Relaxed structures: InTlF6

The Tl and In atoms of InTlF6 were arranged in different patterns on the sites that they share. All patterns used one cell of 24 atoms with 6 of these sites, and the atoms and the lattice relaxed.

InTlF6 (R-3), relaxed in HSE06 (VASP):
{"group": "R-3", "cell": {"a": 5.57, "c": 14.809}, "sites": [["F", "18f", 0.007, 0.3907, 0.2484], ["In", "3b", 0, 0, 0.5], ["Tl", "3a", 0, 0, 0]]}

InTlF6 (P3), relaxed in PBEsol (GPAW):
{"group": "P3", "cell": {"a": 5.331, "c": 14.924}, "sites": [["F", "3d", 0.0002, 0.3458, 0.5845], ["F", "3d", 0.0072, 0.647, 0.089], ["F", "3d", 0.0166, 0.691, 0.7557], ["F", "3d", 0.0326, 0.3332, 0.251], ["F", "3d", 0.3252, 0.0173, 0.9183], ["F", "3d", 0.3263, 0.3075, 0.4129], ["In", "1a", 0, 0, 0.3317], ["In", "1a", 0, 0, 0.8369], ["In", "1b", "1/3", "2/3", 0.1704], ["Tl", "1b", "1/3", "2/3", 0.6707], ["Tl", "1c", "2/3", "1/3", 0.0033], ["Tl", "1c", "2/3", "1/3", 0.4985]]}

InTlF6 (P3), relaxed in r2SCAN (VASP) (doubtful: it relaxed to a cell whose proportions differ from the given one's by over 8%):
{"group": "P3", "cell": {"a": 5.238, "c": 15.156}, "sites": [["F", "3d", 0.0045, 0.6714, 0.4155], ["F", "3d", 0.0107, 0.3259, 0.9109], ["F", "3d", 0.3334, 0.3102, 0.749], ["F", "3d", 0.3412, 0.0162, 0.2441], ["F", "3d", 0.3502, 0.3421, 0.0817], ["F", "3d", 0.3506, 0.0073, 0.5873], ["In", "1a", 0, 0, 0.8295], ["In", "1c", "2/3", "1/3", 0.163], ["In", "1c", "2/3", "1/3", 0.6685], ["Tl", "1a", 0, 0, 0.3292], ["Tl", "1b", "1/3", "2/3", 0.5017], ["Tl", "1b", "1/3", "2/3", 0.9965]]}

InTlF6 (P-3), relaxed in PBEsol (GPAW):
{"group": "P-3", "cell": {"a": 5.337, "c": 14.931}, "sites": [["F", "6g", 0.0069, 0.3598, 0.2572], ["F", "6g", 0.0117, 0.3329, 0.914], ["F", "6g", 0.0349, 0.7011, 0.4193], ["In", "1b", 0, 0, 0.5], ["In", "2d", "1/3", "2/3", 0.3384], ["Tl", "1a", 0, 0, 0], ["Tl", "2d", "1/3", "2/3", 0.8283]]}

InTlF6 (P-3), relaxed in r2SCAN (VASP) (doubtful: it relaxed to a cell whose proportions differ from the given one's by over 8%):
{"group": "P-3", "cell": {"a": 5.244, "c": 15.163}, "sites": [["F", "6g", 0.0041, 0.671, 0.4139], ["F", "6g", 0.0072, 0.6561, 0.7576], ["F", "6g", 0.0251, 0.3337, 0.9195], ["In", "1a", 0, 0, 0], ["In", "2d", "1/3", "2/3", 0.8387], ["Tl", "1b", 0, 0, 0.5], ["Tl", "2d", "1/3", "2/3", 0.328]]}
